Relaxed structures: P42/mnm TiO2(110) on I-42d CuInSe2(101)

2 cells of TiO2(110) on 1 of CuInSe2(101), with [001] along [010]; the film is strained by +0.0% and −2.2% in the plane and +1.0% along its normal. The learned potential PET-MAD placed the film on the substrate, for up to three pairs of terminations. DFT then relaxed up to 6 Å on each side of the interface, with the rest of the substrate held and the rest of the film rigid, and the same atoms of each slab alone.

The interface (10 Cu, 10 In, 48 O, 20 Se and 24 Ti atoms), relaxed in r2SCAN+rVV10:
112
Lattice="5.7861 0 0 2.893 6.4874 0 0 0 60.48" pbc="T T F"
Se 1.609 2.059 7.69
Cu 5.787 0.679 8.464
Cu 6.081 3.376 9.059
Se 7.09 5.729 9.238
In 2.775 1.387 9.882
Se 4.431 3.284 10.696
In 2.871 5.309 11.286
Se 1.455 0.802 12.088
Cu 5.786 2.654 12.58
Se 7.058 4.598 13.227
Cu 2.893 0.055 13.875
Se 4.34 1.922 14.366
In 2.893 3.944 15.169
Se 4.514 5.888 15.817
In 5.786 1.345 16.464
Se 7.233 3.368 17.268
Cu 5.786 5.234 17.759
Se 4.165 0.691 18.406
Cu 2.893 2.635 19.053
Se 4.34 4.502 19.544
In 5.786 0.037 20.348
Se 1.621 1.981 20.996
In 5.786 3.926 21.643
Se 7.233 5.948 22.447
Cu 2.893 1.327 22.938
Se 4.165 3.271 23.585
Cu 2.893 5.216 24.232
Se 1.446 0.595 24.723
In 5.786 2.617 25.527
Se 7.407 4.561 26.175
In 2.893 0.018 26.822
Se 4.329 2.051 27.614
Cu 2.833 3.871 28.166
Se 4.137 5.835 28.697
Cu 5.748 1.274 29.403
Se 1.429 3.117 29.969
In 5.829 5.234 30.61
Se 4.515 0.625 31.333
In 3.05 2.62 32.037
Se 4.096 4.969 32.492
O 1.841 2.132 33.801
O 4.611 2.139 33.937
Ti 6.148 2.067 34.913
O 0.306 0.075 35.004
O 3.192 0.068 35.02
O 6.148 4.078 35.041
Ti 3.269 2.045 35.245
O 3.158 4.055 35.203
Ti 4.661 5.265 35.166
Ti 7.558 5.348 35.36
O 1.722 2.04 36.427
O 4.683 2.045 36.461
O 4.649 5.329 37.119
O 7.53 5.374 37.156
O 3.196 0.804 38.433
O 6.09 0.8 38.445
Ti 1.742 2.086 38.358
Ti 4.653 2.08 38.418
O 3.193 3.375 38.405
O 6.093 3.375 38.42
Ti 3.215 5.321 38.475
Ti 6.07 5.34 38.477
O 4.643 5.331 39.71
O 7.536 5.331 39.71
O 1.75 2.086 40.415
O 4.643 2.086 40.415
O 0.304 0.112 41.7
O 3.197 0.112 41.7
Ti 3.196 2.086 41.7
Ti 6.089 2.086 41.7
O 3.195 4.06 41.699
O 6.088 4.06 41.699
Ti 4.643 5.33 41.7
Ti 7.536 5.33 41.7
O 1.75 2.087 42.985
O 4.643 2.087 42.985
O 4.643 5.329 43.69
O 7.536 5.329 43.69
O 3.195 0.816 44.974
O 6.088 0.816 44.974
Ti 1.75 2.086 44.975
Ti 4.643 2.086 44.975
O 3.197 3.356 44.975
O 6.09 3.356 44.975
Ti 3.196 5.33 44.975
Ti 6.089 5.33 44.975
O 4.643 5.331 46.26
O 7.536 5.331 46.26
O 1.75 2.086 46.965
O 4.643 2.086 46.965
Ti 3.193 2.083 48.157
Ti 6.086 2.083 48.157
O 0.303 0.14 48.266
O 3.196 0.14 48.266
O 3.196 4.029 48.267
O 6.089 4.029 48.267
Ti 4.644 5.328 48.385
Ti 7.537 5.328 48.385
O 1.749 2.083 49.521
O 4.642 2.083 49.521
O 4.645 5.334 50.247
O 7.538 5.334 50.247
Ti 1.749 2.086 51.324
Ti 4.642 2.086 51.324
O 3.201 0.865 51.669
O 6.094 0.865 51.669
O 3.202 3.307 51.659
O 6.095 3.307 51.659
Ti 3.206 5.332 51.725
Ti 6.099 5.332 51.725
O 4.649 5.328 52.814
O 7.542 5.328 52.814

The strained slab of P42/mnm TiO2(110) alone (48 O and 24 Ti atoms), relaxed in r2SCAN+rVV10:
72
Lattice="5.7861 0 0 2.893 6.4874 0 0 0 32" pbc="T T F"
O 1.749 2.095 6.53
O 4.642 2.095 6.53
Ti 3.197 2.095 7.62
Ti 6.09 2.094 7.621
O 0.302 0.071 7.659
O 3.195 0.071 7.66
O 3.195 4.118 7.661
O 6.088 4.119 7.661
Ti 4.644 5.339 7.994
Ti 7.537 5.338 7.994
O 1.748 2.093 9.103
O 4.642 2.093 9.103
O 4.642 5.337 9.803
O 7.535 5.337 9.803
Ti 1.746 2.081 10.965
Ti 4.643 2.076 10.965
O 3.195 0.792 11.08
O 6.088 0.793 11.08
O 3.195 3.392 11.082
O 6.088 3.392 11.082
Ti 3.195 5.314 11.171
Ti 6.088 5.323 11.171
O 4.642 5.338 12.372
O 7.535 5.338 12.372
O 1.749 2.092 13.077
O 4.642 2.092 13.077
O 0.303 0.119 14.362
O 3.196 0.119 14.362
Ti 3.195 2.093 14.362
Ti 6.088 2.093 14.362
O 3.195 4.067 14.361
O 6.088 4.067 14.361
Ti 4.642 5.337 14.362
Ti 7.535 5.337 14.362
O 1.749 2.094 15.647
O 4.642 2.094 15.647
O 4.642 5.336 16.352
O 7.535 5.336 16.352
O 3.195 0.823 17.636
O 6.088 0.823 17.636
Ti 1.749 2.093 17.637
Ti 4.642 2.093 17.637
O 3.196 3.363 17.637
O 6.089 3.363 17.637
Ti 3.195 5.337 17.637
Ti 6.088 5.337 17.637
O 4.642 5.338 18.922
O 7.535 5.338 18.922
O 1.749 2.092 19.627
O 4.642 2.092 19.627
Ti 3.192 2.09 20.819
Ti 6.085 2.09 20.819
O 0.302 0.147 20.928
O 3.196 0.147 20.928
O 3.195 4.036 20.929
O 6.088 4.036 20.929
Ti 4.644 5.334 21.047
Ti 7.537 5.334 21.047
O 1.748 2.09 22.183
O 4.642 2.09 22.183
O 4.644 5.341 22.909
O 7.537 5.341 22.909
Ti 1.749 2.093 23.986
Ti 4.642 2.093 23.986
O 3.201 0.872 24.331
O 6.094 0.872 24.331
O 3.202 3.314 24.321
O 6.095 3.314 24.321
Ti 3.205 5.339 24.387
Ti 6.098 5.339 24.387
O 4.648 5.335 25.476
O 7.541 5.335 25.476

The interface (10 Cu, 10 In, 48 O, 20 Se and 24 Ti atoms), relaxed in r2SCAN+rVV10:
112
Lattice="5.7861 0 0 2.893 6.4874 0 0 0 60.48" pbc="T T F"
Se 7.171 5.8 7.74
Se 4.601 3.359 8.908
In 3.33 1.174 9.116
In 2.916 5.156 9.682
Se 1.32 0.78 10.643
Cu 5.642 2.715 10.965
Se 7.078 4.567 11.678
Cu 2.911 0.029 12.307
Se 4.328 1.921 12.834
In 2.893 3.944 13.629
Se 4.514 5.888 14.276
In 5.786 1.345 14.923
Se 7.233 3.368 15.727
Cu 5.786 5.234 16.218
Se 4.165 0.691 16.866
Cu 2.893 2.635 17.513
Se 4.34 4.502 18.004
In 5.786 0.037 18.808
Se 1.621 1.981 19.455
In 5.786 3.926 20.102
Se 7.233 5.948 20.906
Cu 2.893 1.327 21.397
Se 4.165 3.271 22.044
Cu 2.893 5.216 22.692
Se 1.446 0.595 23.183
In 5.786 2.617 23.986
Se 7.407 4.561 24.634
In 2.893 0.018 25.281
Se 4.34 2.041 26.085
Cu 2.893 3.907 26.576
Se 4.165 5.852 27.223
Cu 5.698 1.239 27.944
Se 7.176 3.134 28.275
In 5.852 5.216 29.121
Se 4.542 0.628 29.988
In 2.829 2.564 30.363
Se 4.159 4.71 31.01
Cu 0.096 0.102 32.046
Se 1.413 2.09 32.45
Cu 5.812 3.942 32.457
O 5.447 5.402 33.818
O 2.55 5.596 33.783
O 3.964 3.489 34.949
O 3.973 1.026 34.957
Ti 3.995 5.504 35
Ti 6.901 5.519 34.978
O 1.048 0.996 35.118
O 6.854 3.513 35.108
Ti 2.518 2.254 35.192
Ti 5.42 2.266 35.303
O 2.533 5.471 36.385
O 5.421 5.528 36.392
O 2.528 2.257 37.082
O 5.392 2.267 37.105
Ti 2.52 5.5 38.304
Ti 5.415 5.509 38.296
O 1.066 0.311 38.368
O 3.972 0.305 38.373
Ti 1.078 2.26 38.438
Ti 3.947 2.264 38.44
O 3.969 4.217 38.377
O 6.854 4.212 38.369
O 2.515 2.261 39.658
O 5.408 2.261 39.658
O 2.515 5.503 40.363
O 5.408 5.503 40.363
O 1.068 0.991 41.648
O 3.961 0.991 41.648
Ti 2.515 2.26 41.648
Ti 5.408 2.26 41.648
O 3.962 3.53 41.649
O 6.855 3.53 41.649
Ti 3.962 5.504 41.648
Ti 6.855 5.504 41.648
O 2.515 5.505 42.933
O 5.408 5.505 42.933
O 2.515 2.26 43.638
O 5.408 2.26 43.638
O 1.069 0.287 44.924
O 3.962 0.287 44.924
Ti 1.069 2.26 44.923
Ti 3.962 2.26 44.923
O 3.961 4.234 44.923
O 6.854 4.234 44.923
Ti 2.515 5.504 44.923
Ti 5.408 5.504 44.923
O 2.515 2.261 46.208
O 5.408 2.261 46.208
O 2.515 5.503 46.913
O 5.408 5.503 46.913
Ti 3.959 5.501 48.106
Ti 6.852 5.501 48.106
O 1.069 0.96 48.215
O 3.962 0.96 48.215
O 3.962 3.558 48.214
O 6.855 3.558 48.214
Ti 2.517 2.258 48.333
Ti 5.41 2.258 48.333
O 2.515 5.501 49.469
O 5.408 5.501 49.469
O 2.517 2.264 50.195
O 5.41 2.264 50.195
Ti 2.515 5.504 51.273
Ti 5.408 5.504 51.273
O 1.075 0.238 51.608
O 3.968 0.238 51.608
O 3.967 4.283 51.617
O 6.86 4.283 51.617
Ti 1.078 2.263 51.673
Ti 3.971 2.263 51.673
O 2.522 2.258 52.763
O 5.414 2.258 52.763
